Relaxed structures from a DFT study of these cases:
- an O vacancy with added N near the interface of amorphous HfO2 on amorphous In3GaZn2O8
- an O vacancy near the interface of amorphous HfO2 on amorphous In3GaZn2O8

They can include metastable forms and reference structures, such as a clean host or a free molecule. Learned potentials proposed many of the starting structures, and made any amorphous part.

A periodic cell (Ga10Hf40In30NO159Zn20, charge -1), relaxed in HSE06:
260
Lattice="11 0 0 0 11 0 0 0 26.6804" pbc="T T T"
O 4.339 5.782 0.323
In 1.718 9.242 0.26
O 5.04 0.033 0.531
O 3.475 8.288 0.719
Ga 0.832 4.078 0.752
O 10.509 5.397 0.92
In 9.637 1.827 0.955
Zn 5.069 1.889 1.111
O 0.404 7.788 1.116
O 7.034 5.31 1.429
Zn 6.901 7.397 1.419
O 7.426 9.675 1.468
O 8.854 7.357 1.565
In 9.608 9.4 1.791
In 1.904 0.944 1.932
O 0.605 2.592 1.914
O 0.698 10.217 1.892
O 1.94 5.069 1.966
In 4.853 9.523 1.957
In 3.661 6.53 2.103
Zn 7.216 0.419 2.303
O 3.562 2.155 2.439
Zn 5.942 4.137 2.448
In 8.898 5.275 2.358
Ga 0.731 6.463 2.399
O 9.234 0.414 2.482
O 6.449 2.292 2.52
O 9.175 3.213 2.772
O 5.378 7.63 2.755
O 3.111 10.412 2.921
Zn 3.028 3.824 3.274
O 2.115 7.367 3.258
O 4.607 5.044 3.441
O 5.767 10.711 3.548
O 10.49 5.99 3.655
In 1.519 9.258 3.686
Zn 4.205 0.843 3.855
O 10.244 9.106 3.879
Zn 7.768 2.451 3.987
In 0.01 3.348 4.006
O 7.891 5.633 4.243
O 0.659 1.278 4.306
In 9.929 0.124 4.526
In 5.758 6.592 4.667
In 9.222 7.396 4.673
O 1.854 4.002 4.758
O 7.267 8.114 4.853
O 7.999 0.69 4.952
In 6.621 9.95 5.329
O 3.465 1.312 5.515
O 9.803 3.685 5.63
O 7.064 3.105 5.7
O 3.817 6.918 5.661
O 1.826 9.308 5.731
Ga 8.086 4.664 5.862
In 2.607 5.263 6.23
In 1.524 1.088 6.255
O 4.725 9.712 6.312
O 6.318 5.536 6.359
O 10.635 0.015 6.523
Ga 3.332 8.479 6.506
O 9.887 7.914 6.55
Ga 4.251 0.402 6.932
Zn 5.509 3.603 6.912
In 7.612 1.427 6.98
Zn 0.306 9.153 6.982
O 7.423 10.361 7.207
O 5.555 1.577 7.405
O 3.841 4.292 7.52
O 8.822 5.303 7.451
O 1.014 5.517 7.467
In 10.586 3.966 7.656
O 2.723 0.256 7.912
O 0.861 2.24 7.902
Ga 9.146 7.034 7.948
O 9.092 2.314 8.056
Zn 6.345 6.062 8.188
O 2.792 8.111 8.226
In 10.305 0.575 8.562
O 7.536 7.552 8.734
O 6.333 4.089 8.812
O 0.467 9.761 8.853
Zn 1.472 6.719 8.979
In 7.035 9.646 9.099
O 10.415 7.023 9.285
Zn 5.437 1.319 9.439
Zn 2.135 1.91 9.355
In 2.602 9.757 9.548
In 4.299 4.469 9.59
O 5.034 10.383 9.569
O 7.31 1.262 9.696
In 8.037 3.385 9.737
O 9.036 10.045 9.73
O 10.067 4.244 9.769
O 5.267 6.422 9.846
O 3.986 2.446 9.868
O 2.642 5.683 10.248
Ga 10.497 8.806 10.263
O 10.461 1.19 10.503
O 2.329 0.438 10.737
O 1.315 8.073 10.713
Ga 9.806 5.905 10.777
In 7.001 7.034 11.018
O 8.031 5.263 11.134
In 8.543 0.6 11.236
O 1.666 2.969 11.178
In 3.786 7.153 11.196
O 6.649 9.058 11.173
O 9.167 7.668 11.323
O 3.588 9.134 11.538
Ga 5.168 10.126 11.543
In 10.633 3.035 11.557
O 8.566 2.708 11.71
Zn 0.777 0.387 11.855
In 3.569 1.942 11.921
O 4.037 4.115 12.033
In 2.036 4.792 12.117
O 10.787 9.705 12.089
O 5.415 0.89 12.19
O 10.891 5.243 12.158
O 5.413 6.727 12.567
In 1.294 8.336 12.797
Zn 7.991 4.131 12.924
O 8.07 10.736 13.014
O 10.826 1.525 13.143
In 9.097 8.819 13.074
O 2.567 6.619 13.166
Ga 5.099 4.992 13.258
O 2.602 1.016 13.547
O 5.22 9.902 13.684
N 6.391 3.841 13.809
O 10.671 7.503 13.86
O 1.24 3.938 13.957
Zn 5.861 8.069 13.973
O 7.721 7.766 14.099
Hf 6.343 0.503 14.209
Zn 3.374 10.386 14.332
O 9.228 4.596 14.405
Hf 10.969 5.591 14.365
Zn 9.773 0.739 14.664
Hf 1.174 2.038 14.684
O 2.229 8.779 14.652
O 4.304 5.318 14.981
O 5.106 1.87 15.16
Hf 3.148 6.982 15.32
O 8.062 0.499 15.371
O 0.476 10.948 15.384
Zn 8.275 6.706 15.547
O 10.419 2.44 15.652
Hf 5.811 3.886 15.73
O 4.888 7.998 15.668
O 1.483 5.935 15.815
O 5.906 10.775 16.219
O 2.412 2.327 16.255
O 10.002 5.959 16.254
O 3.12 10.689 16.295
Hf 9.236 3.869 16.418
O 6.966 5.442 16.381
O 7.461 2.805 16.457
Hf 1.363 9.736 16.662
Hf 4.326 1.178 16.895
O 7.639 7.939 17.062
Hf 5.816 8.94 17.197
Hf 7.768 0.919 17.311
O 2.496 7.83 17.286
O 4.574 3.373 17.372
O 10.798 8.292 17.384
O 0.151 4.117 17.589
Hf 0.641 6.411 17.634
O 9.459 10.685 17.663
Hf 2.05 3.314 17.914
O 8.646 4.661 18.22
O 9.253 2.074 18.255
Hf 7.082 6.016 18.331
Hf 9.037 8.81 18.339
O 5.94 1.267 18.358
O 5.304 7.395 18.429
O 4.491 9.906 18.531
O 7.22 10.013 18.549
O 1.281 10.675 18.475
O 3.345 1.868 18.717
O 2.175 5.198 18.718
O 0.894 2.147 19.134
Hf 10.484 0.574 19.218
O 5.977 4.809 19.317
Hf 5.225 3.002 19.434
Hf 10.062 3.678 19.418
Hf 3.604 8.147 19.357
O 10.686 5.883 19.511
O 8.346 7.188 19.495
O 1.494 7.731 19.762
O 10.01 9.491 20.003
Hf 5.897 10.703 20.04
Hf 2.487 0.671 20.109
O 6.81 2.454 20.526
Hf 1.527 5.79 20.63
O 4.51 1.034 20.75
O 9.829 1.948 20.707
O 8.726 4.498 20.736
O 3.623 6.58 20.656
O 2.714 9.71 20.746
O 5.075 9.041 20.917
O 0.629 0.191 21.009
O 0.488 4.001 21.041
O 4.282 3.696 21.146
Hf 9.301 6.343 21.124
Hf 0.7 9.079 21.189
O 7.319 10.654 21.405
O 2.296 1.926 21.735
O 0.101 6.986 21.89
Hf 7.488 3.494 21.994
Hf 0.312 2.159 22.072
O 8.046 7.611 22.101
Hf 4.389 5.496 22.214
O 6.407 5.216 22.384
O 2.26 5.643 22.534
Hf 4.154 2.152 22.648
Hf 3.902 9.142 22.586
Hf 8.212 9.524 22.665
O 1.96 8.567 22.827
O 10.225 9.407 22.805
O 4.199 0.036 23.129
O 8.853 5.361 23.082
O 6.192 2.368 23.271
O 8.894 2.617 23.284
O 4.793 7.375 23.277
O 4.039 4.058 23.634
O 0.598 0.684 23.726
O 0.42 3.255 23.82
Hf 7.267 6.586 23.795
Hf 1.349 6.871 23.815
O 7.285 8.646 24.267
O 8.616 10.912 24.256
O 3.212 1.835 24.566
Hf 9.716 4.219 24.55
Hf 7.537 1.707 24.672
Hf 10.515 10.256 24.688
O 6.138 0.197 24.945
O 10.936 5.917 24.909
O 3.745 9.209 24.855
O 5.763 5.81 25.003
O 2.81 6.314 25.046
O 0.589 8.514 25.243
Hf 4.128 0.124 25.264
Hf 1.169 1.91 25.257
O 8.039 3.51 25.489
O 8.419 6.253 25.483
Hf 3.851 4.345 25.598
Hf 4.492 7.4 25.584
Hf 7.301 9.899 26.073
O 10.848 0.583 26.194
O 10.595 3.131 26.213
O 9.303 9.157 26.22
O 2.163 3.522 26.277
Zn 6.761 4.693 26.306
O 5.266 3.199 26.411
Hf 10.03 7.116 26.361
O 2.377 0.299 26.506
O 7.953 0.97 26.631
O 6.044 8.313 26.557

A periodic cell (Ga10Hf40In30O160Zn20), relaxed in r2SCAN:
260
Lattice="11 0 0 0 11 0 0 0 26.6804" pbc="T T T"
O 4.277 5.762 0.314
In 1.69 9.29 0.281
O 5.048 10.987 0.485
Ga 0.786 4.11 0.735
O 3.445 8.282 0.716
O 10.43 5.388 0.845
In 9.582 1.846 0.975
Zn 5.062 1.868 1.065
O 0.39 7.771 1.097
O 6.946 5.312 1.435
Zn 6.881 7.428 1.423
O 7.382 9.661 1.467
O 8.829 7.351 1.561
In 9.6 9.389 1.827
O 0.515 2.632 1.868
O 0.686 10.207 1.911
O 1.897 5.047 1.996
In 4.822 9.521 1.991
In 1.811 0.978 2.094
In 3.651 6.495 2.133
In 8.845 5.261 2.319
Zn 7.224 0.382 2.372
O 3.534 2.183 2.359
Ga 0.729 6.485 2.408
O 9.22 0.398 2.492
Zn 5.93 4.09 2.5
O 6.345 2.224 2.579
O 5.37 7.609 2.742
O 9.073 3.19 2.753
O 3.123 10.441 2.963
Zn 3.003 3.784 3.314
O 2.115 7.347 3.299
O 4.573 5.005 3.477
O 10.512 5.866 3.636
O 5.792 10.667 3.568
Zn 4.333 0.937 3.753
In 1.561 9.259 3.774
In 10.953 3.443 3.942
O 10.29 9.071 3.908
Zn 7.739 2.395 4.013
O 0.72 1.306 4.185
O 7.896 5.574 4.24
In 9.988 0.129 4.544
In 5.821 6.551 4.64
In 9.27 7.351 4.689
O 7.312 8.069 4.833
O 1.856 3.802 4.874
O 8.038 0.665 4.995
In 6.688 9.91 5.347
O 3.612 1.444 5.416
O 7.111 3.04 5.748
O 9.831 3.695 5.664
O 3.924 6.873 5.696
O 1.918 9.161 5.831
Ga 8.11 4.627 5.884
In 1.627 1.488 6.133
In 2.677 5.24 6.174
O 6.349 5.48 6.36
O 4.774 9.72 6.358
O 10.829 0.119 6.507
Ga 3.455 8.417 6.547
O 9.936 7.928 6.572
Ga 4.308 0.46 6.808
Zn 5.532 3.525 6.815
Zn 0.336 9.202 6.936
In 7.655 1.348 7.076
O 7.531 10.258 7.225
O 1.09 5.566 7.435
O 5.591 1.536 7.51
O 3.837 4.118 7.452
O 8.831 5.295 7.523
In 10.654 4.015 7.64
O 2.79 0.501 7.83
O 0.946 2.35 7.964
Ga 9.19 7.06 7.965
O 9.139 2.308 8.148
Zn 6.491 6.068 8.142
O 3.026 8.056 8.372
In 10.489 0.616 8.538
O 6.429 4.053 8.74
O 7.605 7.552 8.801
O 0.617 9.733 8.851
Zn 1.408 6.588 9.012
In 7.117 9.661 9.159
O 10.452 7.032 9.31
In 2.692 10.01 9.293
Zn 2.253 2.076 9.41
In 4.448 4.434 9.428
Zn 5.413 1.194 9.533
O 7.275 0.857 9.611
In 8.191 3.549 9.651
O 4.858 10.206 9.693
O 10.275 4.294 9.787
O 5.41 6.379 9.825
O 9.203 9.967 9.78
O 4.133 2.498 10.062
O 2.827 5.527 10.277
Ga 10.634 8.772 10.276
In 3.719 7.441 10.362
O 10.617 1.175 10.518
O 1.424 7.83 10.7
O 2.436 0.423 10.784
Ga 9.961 5.907 10.856
In 8.647 0.587 11.128
O 8.174 5.229 11.094
In 7.116 6.997 11.056
O 1.805 2.973 11.234
O 6.667 9.006 11.225
O 9.279 7.623 11.421
In 10.751 3.05 11.547
O 8.619 2.685 11.56
Ga 5.113 9.961 11.652
Zn 0.864 0.342 11.874
O 3.658 8.773 11.925
O 5.452 0.767 12.119
In 3.604 1.828 12.05
O 0.021 9.612 12.102
In 2.334 4.761 12.185
O 0.067 5.17 12.223
Zn 7.992 4.018 12.843
O 5.857 6.377 12.819
In 1.567 8.221 12.788
O 8.256 10.828 13.017
O 3.928 3.628 13.128
In 9.331 8.811 13.139
O 10.871 1.534 13.163
O 6.502 5.239 13.494
O 2.35 6.365 13.586
O 2.592 0.863 13.671
O 5.304 9.869 13.698
O 6.793 2.554 13.83
O 10.815 7.454 13.925
Hf 6.556 0.54 14.02
Zn 5.944 8.015 13.955
O 1.391 3.772 14.127
O 9.28 4.516 14.333
O 7.832 8.078 14.256
Hf 0.102 5.538 14.372
Zn 3.488 10.241 14.378
Zn 9.569 0.771 14.498
Hf 1.038 1.641 14.836
Ga 3.179 3.678 14.846
O 2.25 8.744 14.789
Hf 6.052 3.962 15.121
O 0.251 10.789 15.346
O 8.03 0.324 15.456
O 4.195 5.108 15.486
Zn 8.38 6.787 15.466
Hf 3.114 6.909 15.485
O 4.706 2.485 15.625
O 4.882 7.939 15.623
O 10.316 2.338 15.709
O 1.488 5.76 16.028
O 5.718 10.923 16.101
O 2.279 2.638 16.234
O 7.113 5.399 16.16
O 9.989 5.947 16.229
O 2.841 10.896 16.244
O 7.41 2.823 16.369
Hf 9.172 3.885 16.383
Hf 1.241 9.648 16.662
Hf 4.26 1.067 16.956
O 7.526 7.895 17.045
Hf 5.749 8.974 17.126
Hf 7.723 0.985 17.302
O 2.402 7.871 17.332
O 10.667 8.296 17.381
O 10.944 4.107 17.673
Hf 0.5 6.434 17.694
O 9.374 10.691 17.718
Hf 1.792 3.412 18
Hf 6.96 5.985 18.124
O 8.482 4.66 18.206
O 9.158 2.085 18.302
O 5.905 1.355 18.356
O 5.193 7.491 18.374
Hf 8.897 8.813 18.353
O 4.365 10.045 18.405
O 1.202 10.657 18.445
O 7.098 10.031 18.467
O 3.406 2.147 18.603
O 5.604 4.641 18.601
O 2.058 5.226 18.766
O 0.876 2.072 19.137
Hf 10.393 0.554 19.254
O 8.153 7.165 19.448
Hf 3.499 8.202 19.364
Hf 9.848 3.694 19.484
O 10.548 5.936 19.511
Hf 5.237 3.001 19.57
O 1.396 7.766 19.759
Hf 2.44 0.737 20.035
O 9.9 9.474 20.019
Hf 5.823 10.695 20.01
O 6.847 2.656 20.571
O 3.542 6.629 20.647
O 4.47 1.087 20.679
O 9.77 1.952 20.732
O 8.58 4.59 20.739
Hf 1.402 5.835 20.676
O 2.654 9.777 20.7
O 4.989 9.067 20.844
O 0.598 0.208 20.993
O 0.398 4.013 20.983
Hf 9.165 6.436 21.111
O 4.281 3.784 21.165
Hf 0.628 9.116 21.201
O 7.264 10.72 21.329
O 2.26 1.973 21.665
O 10.994 7.026 21.885
Hf 0.273 2.171 22.093
O 7.959 7.704 22.093
Hf 7.439 3.641 22.152
O 6.306 5.339 22.35
Hf 4.286 5.591 22.274
O 2.155 5.682 22.539
Hf 3.836 9.191 22.586
Hf 4.095 2.204 22.672
Hf 8.157 9.622 22.655
O 1.906 8.607 22.796
O 10.167 9.457 22.792
O 4.152 0.083 23.088
O 8.722 5.378 23.087
O 6.124 2.438 23.271
O 8.863 2.659 23.306
O 4.749 7.447 23.255
O 3.945 4.098 23.623
O 0.556 0.714 23.72
O 0.406 3.294 23.79
Hf 7.173 6.69 23.821
Hf 1.272 6.931 23.852
O 7.211 8.747 24.236
O 8.575 10.993 24.234
O 3.172 1.875 24.541
Hf 9.697 4.228 24.557
Hf 7.471 1.749 24.715
Hf 10.45 10.282 24.71
O 3.689 9.24 24.833
O 6.084 0.242 24.904
O 10.848 5.953 24.875
O 5.674 5.824 24.973
O 2.746 6.351 25.021
O 0.541 8.541 25.23
Hf 4.076 0.152 25.264
Hf 1.131 1.906 25.288
O 7.979 3.583 25.476
O 8.318 6.365 25.482
Hf 3.823 4.327 25.606
Hf 4.416 7.426 25.622
Hf 7.22 9.938 26.093
O 10.803 0.577 26.207
O 10.541 3.118 26.159
O 9.232 9.187 26.199
O 5.26 3.143 26.319
O 2.107 3.557 26.252
Zn 6.702 4.75 26.305
Hf 9.966 7.151 26.358
O 2.344 0.348 26.478
O 6.028 8.284 26.509
O 7.884 1.005 26.634
